Relaxed point defects in Zr8Rh4B19 (P-3m1)

Each is one defect in a periodic cell, named by the atoms that it adds and removes. Nearby atoms may have rearranged, and its site needn't be the most stable one. Unless it was free, the lattice is the bulk crystal's, which may come from another functional.

One Zr vacancy (B133Rh28Zr55), relaxed in r2SCAN:
216
Lattice="-7.9416 -2.751 0 6.3532 -5.5021 0 0 0 37.0844" pbc="T T T"
B 0.001 -7.335 -0.003
B -1.588 -6.418 -0.002
B 1.589 -6.418 -0.003
B -4.764 -4.584 -0.003
B -1.588 -4.584 -0.003
B 1.589 -4.584 -0.003
B 4.766 -4.584 -0.003
B -6.353 -3.667 -0.002
B -3.176 -3.667 -0.002
B 0.001 -3.667 -0.003
B 3.177 -3.667 -0.003
B -3.176 -1.833 -0.003
B 0.001 -1.833 -0.003
B -1.588 -0.916 -0.002
Zr -1.588 -8.252 1.77
Zr -3.176 -5.501 1.77
Zr 0.001 -5.501 1.77
Zr 3.177 -5.501 1.77
Zr -4.764 -2.75 1.77
Zr -1.588 -2.75 1.77
Zr 1.589 -2.75 1.77
B 0.001 -7.335 3.543
B -1.588 -6.418 3.544
B 1.589 -6.418 3.544
B -4.764 -4.584 3.544
B -1.588 -4.584 3.544
B 1.589 -4.584 3.543
B 4.766 -4.584 3.543
B -6.353 -3.667 3.544
B -3.176 -3.667 3.543
B 0.001 -3.667 3.544
B 3.177 -3.667 3.544
B -3.176 -1.833 3.544
B 0.001 -1.832 3.543
B -1.588 -0.915 3.544
Zr -1.588 -8.252 5.32
Zr -3.177 -5.5 5.316
Zr 0.001 -5.499 5.316
Zr 3.176 -5.501 5.316
Zr -1.588 -2.751 5.316
Zr 1.59 -2.75 5.316
Zr -4.763 -2.749 5.316
B 0.001 -7.333 7.087
B -1.589 -6.416 7.088
B 1.589 -6.417 7.09
B -4.763 -4.583 7.089
B -1.588 -4.583 7.089
B 1.589 -4.584 7.086
B 4.764 -4.584 7.087
B -6.351 -3.666 7.088
B -3.176 -3.667 7.087
B 0.001 -3.667 7.09
B 3.176 -3.667 7.09
B -3.176 -1.834 7.089
B 0.002 -1.834 7.087
B -1.588 -0.917 7.088
Zr -1.588 -8.252 8.841
Zr -3.173 -5.501 8.861
Zr 0.002 -5.504 8.861
Zr 3.179 -5.498 8.861
Zr -4.766 -2.752 8.861
Zr -1.589 -2.747 8.861
Zr 1.586 -2.749 8.861
B -0.013 -7.344 10.624
B -1.587 -6.434 10.628
B 1.587 -6.421 10.636
B -4.77 -4.582 10.633
B -1.586 -4.59 10.633
B 1.589 -4.584 10.641
B 4.78 -4.591 10.624
B -6.367 -3.659 10.628
B -3.176 -3.667 10.644
B -0.001 -3.663 10.636
B 3.181 -3.667 10.636
B -3.171 -1.829 10.633
B 0 -1.817 10.624
B -1.573 -0.907 10.628
Zr -3.16 -5.537 12.432
Zr -0.021 -5.536 12.432
Zr 3.219 -5.502 12.432
Zr -4.804 -2.745 12.432
Zr -1.564 -2.718 12.432
Zr 1.57 -2.713 12.432
Rh -1.588 -8.252 13.309
B -4.761 -4.58 14.134
B -1.592 -4.583 14.134
B 1.589 -4.584 14.099
B -3.176 -3.667 14.134
B -3.175 -1.837 14.134
B 1.593 -6.413 14.165
B 0.003 -3.673 14.165
B 3.171 -3.666 14.165
B 0.041 -7.319 14.302
B -1.584 -6.373 14.343
B 4.732 -4.557 14.302
B -6.316 -3.693 14.343
B -0.005 -1.875 14.302
B -1.629 -0.935 14.343
Rh -3.171 -5.488 15.428
Rh 0.017 -5.505 15.425
Rh 3.172 -5.484 15.425
Rh -4.756 -2.76 15.428
Rh -1.601 -2.752 15.428
Rh 1.577 -2.762 15.425
Rh -1.59 -6.412 17.486
Rh 1.604 -6.419 17.532
Rh -6.347 -3.668 17.486
Rh -0.008 -3.68 17.532
Rh 3.17 -3.653 17.532
Rh -1.592 -0.92 17.486
Rh -3.176 -3.667 17.55
B -1.588 -8.252 18.497
B -3.17 -5.506 18.548
B -0.001 -5.515 18.53
B 3.191 -5.495 18.53
B -4.772 -2.752 18.548
B -1.586 -2.741 18.548
B 1.577 -2.741 18.53
Rh -0.016 -7.344 19.543
Rh 4.782 -4.594 19.543
Rh 0.001 -1.814 19.543
Rh -4.773 -4.588 19.57
Rh -1.58 -4.589 19.57
Rh 1.589 -4.584 19.557
Rh -3.175 -1.823 19.57
Rh -1.588 -8.252 21.668
Rh -3.185 -5.507 21.662
Rh 0.004 -5.505 21.669
Rh 3.179 -5.496 21.669
Rh -1.578 -2.754 21.662
Rh 1.583 -2.75 21.669
Rh -4.765 -2.739 21.662
B 0.001 -7.335 22.877
B -1.588 -6.418 22.91
B 1.592 -6.414 22.912
B -4.766 -4.579 22.871
B -1.591 -4.587 22.871
B 1.589 -4.584 22.881
B 4.766 -4.583 22.877
B -6.352 -3.666 22.91
B -3.176 -3.667 22.904
B 0.002 -3.671 22.912
B 3.173 -3.666 22.912
B -3.171 -1.834 22.871
B 0 -1.833 22.877
B -1.587 -0.916 22.91
Zr -1.588 -8.252 24.65
Zr -3.178 -5.499 24.646
Zr 0.001 -5.502 24.65
Zr 3.179 -5.5 24.65
Zr -1.588 -2.752 24.646
Zr -4.762 -2.749 24.646
Zr 1.588 -2.749 24.65
B 0.001 -7.335 26.438
B -1.588 -6.418 26.442
B 1.589 -6.418 26.443
B -4.764 -4.584 26.437
B -1.588 -4.584 26.437
B 1.589 -4.584 26.438
B 4.765 -4.583 26.438
B -6.353 -3.666 26.442
B -3.176 -3.667 26.442
B 0 -3.667 26.443
B 3.177 -3.667 26.443
B -3.176 -1.833 26.437
B 0 -1.833 26.438
B -1.588 -0.916 26.442
Zr -1.588 -8.252 28.221
Zr -3.176 -5.501 28.22
Zr 0.001 -5.501 28.221
Zr 3.177 -5.501 28.221
Zr -4.764 -2.749 28.22
Zr -1.588 -2.75 28.22
Zr 1.589 -2.75 28.221
B 0.001 -7.335 29.989
B -1.588 -6.418 29.991
B 1.589 -6.418 29.991
B -4.764 -4.584 29.989
B -1.588 -4.584 29.989
B 1.589 -4.584 29.989
B 4.765 -4.584 29.989
B -6.353 -3.667 29.991
B -3.176 -3.667 29.991
B 0.001 -3.667 29.991
B 3.177 -3.667 29.991
B -3.176 -1.833 29.989
B 0.001 -1.833 29.989
B -1.588 -0.916 29.991
Zr -1.588 -8.252 31.761
Zr -3.176 -5.501 31.761
Zr 0.001 -5.501 31.761
Zr 3.177 -5.501 31.761
Zr -4.764 -2.75 31.761
Zr -1.588 -2.75 31.761
Zr 1.589 -2.75 31.761
B 0.001 -7.335 33.535
B -1.588 -6.418 33.536
B 1.589 -6.418 33.535
B -4.764 -4.584 33.535
B -1.588 -4.584 33.535
B 1.589 -4.584 33.535
B 4.765 -4.584 33.535
B -6.353 -3.667 33.536
B -3.176 -3.667 33.535
B 0.001 -3.667 33.535
B 3.177 -3.667 33.535
B -3.176 -1.833 33.535
B 0.001 -1.833 33.535
B -1.588 -0.916 33.536
Zr -1.588 -8.252 35.309
Zr -3.176 -5.501 35.309
Zr 0.001 -5.501 35.309
Zr 3.177 -5.501 35.309
Zr -4.764 -2.75 35.309
Zr -1.588 -2.75 35.309
Zr 1.589 -2.75 35.309
